Relaxed surfaces of AgNa3Cu4O8 (C2/m)

Miller indices refer to the conventional cell with roughly a = 6.3 Å, b = 2.8 Å, c = 21.2 Å, beta = 92.6°. A slab's termination, or an adsorbate's site, needn't be the most stable one. Unless it was free, the lattice is the bulk crystal's, which may come from another functional.

A (101) slab (4 Ag, 16 Cu, 12 Na and 32 O atoms), relaxed in r2SCAN+U:
64
Lattice="2.7492 0 0 0 22.3758 0 0 0 27.7766" pbc="T T F"
O 0 1.117 7.63
Cu 1.375 2.333 7.625
O 0 3.539 7.623
Na 1.375 5.231 8.25
O 0 6.996 8.82
Cu 1.375 8.217 8.8
O 0 9.424 8.812
Ag 0 0.057 9.414
Na 1.375 11.121 9.463
O 0 12.889 10.021
Cu 1.375 14.111 10.01
O 0 15.317 10.031
O 1.375 4.559 10.526
O 1.375 2.105 10.577
Cu 0 3.342 10.561
Na 1.375 17.003 10.702
O 0 21.229 11.131
Na 0 6.315 11.166
Cu 1.375 19.997 11.194
O 0 18.781 11.274
O 1.375 10.471 11.719
Cu 0 9.256 11.797
O 1.375 8.043 11.886
Ag 1.375 1.021 12.408
Na 0 12.223 12.38
Cu 0 15.161 13.029
O 1.375 16.376 12.954
O 1.375 13.949 13.109
O 0 3.145 13.528
Cu 1.375 4.38 13.515
O 0 5.594 13.476
Na 0 18.13 13.617
Na 1.375 7.341 14.16
O 1.375 22.326 14.248
O 1.375 19.877 14.301
Cu 0 21.091 14.261
Cu 1.375 10.31 14.747
O 0 11.522 14.667
O 0 9.095 14.823
Ag 0 2.074 15.369
Na 1.375 13.248 15.396
O 0 17.428 15.891
Cu 1.375 16.215 15.98
O 0 15 16.057
O 1.375 6.69 16.503
O 1.375 4.242 16.646
Cu 0 5.474 16.583
Na 1.375 19.156 16.61
Na 0 8.468 17.074
O 0 0.99 17.2
Cu 1.375 22.128 17.216
O 0 20.912 17.251
O 1.375 10.154 17.745
Cu 0 11.36 17.767
O 1.375 12.581 17.756
Na 0 14.35 18.314
Ag 1.375 3.038 18.363
O 1.375 16.047 18.965
Cu 0 17.254 18.977
O 1.375 18.475 18.957
Na 0 20.24 19.527
O 1.375 1.978 20.147
Cu 0 0.762 20.152
O 1.375 21.931 20.154

A (201) slab (8 Ag, 32 Cu, 24 Na and 64 O atoms), relaxed in r2SCAN+U:
128
Lattice="5.4984 0 0 -1.3746 21.5527 0 0 0 27.6269" pbc="T T F"
O 0 1.3 7.543
O 2.749 1.3 7.542
Cu 1.374 2.506 7.69
Cu 4.123 2.506 7.689
Na 0 10.622 7.742
O 0 3.704 7.84
O 2.749 3.704 7.839
O 1.362 12.173 8.521
O 4.136 12.173 8.521
Cu 2.749 13.364 8.636
Cu 0 13.389 8.663
Na 1.375 5.256 8.75
Na 4.123 5.256 8.75
O 1.386 14.574 8.818
O 4.112 14.574 8.818
Ag 0.001 0.029 9.185
Ag 2.75 0.028 9.182
O 0 6.942 9.504
O 2.749 6.938 9.554
Cu 1.377 8.155 9.634
Cu 4.121 8.155 9.634
O 2.749 9.348 9.748
O 0 9.374 9.654
Na 0 16.097 9.73
Na 2.749 16.092 9.749
O 1.374 1.884 10.609
O 4.123 1.884 10.61
Na 1.392 11.079 10.62
Na 4.106 11.079 10.62
O 1.374 17.764 10.581
O 4.124 17.764 10.581
Cu 0 18.976 10.67
Cu 2.749 18.976 10.669
Cu 0 3.11 10.774
Cu 2.749 3.11 10.773
O 1.375 20.207 10.772
O 4.124 20.206 10.774
O 1.374 4.322 10.903
O 4.124 4.321 10.903
O 0 12.683 11.668
O 2.749 12.684 11.679
Na 0 5.992 11.759
Na 2.749 5.985 11.778
Cu 1.374 13.897 11.758
Cu 4.124 13.897 11.758
O 0 15.11 11.868
O 2.749 15.108 11.882
Ag 1.375 0.576 12.295
Ag 4.124 0.578 12.298
O 1.374 7.631 12.662
O 4.125 7.631 12.662
Cu 0 8.847 12.742
Cu 2.749 8.847 12.733
O 1.374 10.06 12.801
O 4.124 10.06 12.801
Na 1.374 16.737 12.787
Na 4.124 16.736 12.787
O 0 2.551 13.642
O 2.749 2.551 13.645
O 0 18.39 13.681
O 2.749 18.389 13.688
Cu 1.374 3.775 13.808
Cu 4.124 3.775 13.808
Na 0 11.689 13.808
Na 2.749 11.684 13.819
Cu 1.375 19.597 13.819
Cu 4.124 19.597 13.819
O 0 4.983 13.939
O 2.749 4.982 13.945
O 0 20.822 13.982
O 2.749 20.822 13.985
Na 1.375 6.636 14.84
Na 4.123 6.636 14.84
O 1.375 13.312 14.826
O 4.123 13.312 14.826
Cu 0 14.525 14.894
Cu 2.749 14.525 14.885
O 1.376 15.742 14.965
O 4.123 15.742 14.965
Ag 0 1.242 15.329
Ag 2.749 1.243 15.332
O 0 8.264 15.745
O 2.749 8.262 15.759
Na 0 17.387 15.849
Cu 1.375 9.476 15.869
Cu 4.124 9.476 15.869
O 0 10.688 15.948
Na 2.749 17.38 15.867
O 2.749 10.689 15.959
O 1.375 19.051 16.724
O 4.124 19.051 16.724
O 1.375 3.166 16.855
O 4.124 3.166 16.853
Cu 0 20.262 16.854
Cu 2.75 20.262 16.853
Cu 0 4.397 16.958
Cu 2.749 4.397 16.957
O 1.375 5.609 17.046
O 4.124 5.608 17.046
Na 1.357 12.293 17.007
Na 4.141 12.293 17.007
O 1.375 21.488 17.018
O 4.124 21.488 17.017
Na 0 7.28 17.878
Na 2.749 7.275 17.896
O 0 14.024 17.879
O 2.749 13.998 17.973
Cu 1.373 15.217 17.992
Cu 4.126 15.217 17.992
O 0 16.434 18.073
O 2.749 16.43 18.123
Ag 1.374 1.791 18.444
Ag 4.123 1.791 18.442
O 1.363 8.798 18.809
O 4.135 8.798 18.809
Na 1.374 18.116 18.877
Na 4.125 18.116 18.877
Cu 0 10.008 18.991
Cu 2.749 9.983 18.964
O 1.387 11.199 19.106
O 4.112 11.199 19.106
O 0 19.668 19.788
O 2.75 19.668 19.787
Na 2.749 12.75 19.884
Cu 1.375 20.866 19.937
Cu 4.124 20.866 19.937
O 1.375 0.52 20.085
O 4.124 0.52 20.084

A (102) slab (4 Ag, 16 Cu, 12 Na and 32 O atoms), relaxed in r2SCAN+U:
64
Lattice="2.7492 0 0 0 25.1609 0 0 0 23.9344" pbc="T T F"
O 0 8.308 7.739
O 0 2.106 7.779
O 0 14.535 7.768
Cu 1.375 7.107 7.931
Cu 1.375 13.314 7.933
O 0 21.033 7.925
Cu 1.375 0.906 7.979
Na 1.375 3.98 8.016
Na 1.375 10.177 7.977
O 0 12.096 8.126
Ag 1.375 16.494 8.096
Cu 1.375 19.84 8.139
Na 1.375 22.936 8.122
O 0 5.897 8.158
O 0 24.856 8.213
O 0 18.604 8.382
O 1.375 3.843 10.344
O 1.375 9.987 10.308
O 1.375 16.143 10.411
O 1.375 22.833 10.44
Cu 0 2.658 10.649
Na 0 5.739 10.614
Cu 0 8.803 10.615
Na 0 11.875 10.582
Cu 0 14.924 10.633
Ag 0 18.294 10.637
Na 0 24.753 10.662
Cu 0 21.656 10.789
O 1.375 7.624 10.937
O 1.375 13.732 10.903
O 1.375 1.478 10.964
O 1.375 20.448 11.101
O 0 17.879 12.834
O 0 5.542 12.997
O 0 11.688 12.97
O 0 24.595 13.032
Cu 1.375 16.672 13.146
Cu 1.375 4.364 13.32
Na 1.375 7.428 13.321
Cu 1.375 10.509 13.285
Na 1.375 13.575 13.272
Ag 1.375 20.033 13.298
Cu 1.375 23.404 13.301
Na 1.375 1.292 13.352
O 0 15.495 13.494
O 0 22.184 13.523
O 0 3.179 13.626
O 0 9.324 13.591
O 1.375 19.724 15.553
O 1.375 13.471 15.721
O 1.375 1.07 15.809
O 1.375 7.27 15.777
Na 0 15.391 15.813
Cu 0 18.488 15.796
Ag 0 21.833 15.838
Na 0 9.187 15.919
Na 0 2.99 15.957
Cu 0 6.059 16.004
Cu 0 12.261 15.956
O 1.375 17.295 16.01
Cu 0 25.014 16.001
O 1.375 4.859 16.196
O 1.375 11.061 16.155
O 1.375 23.792 16.166
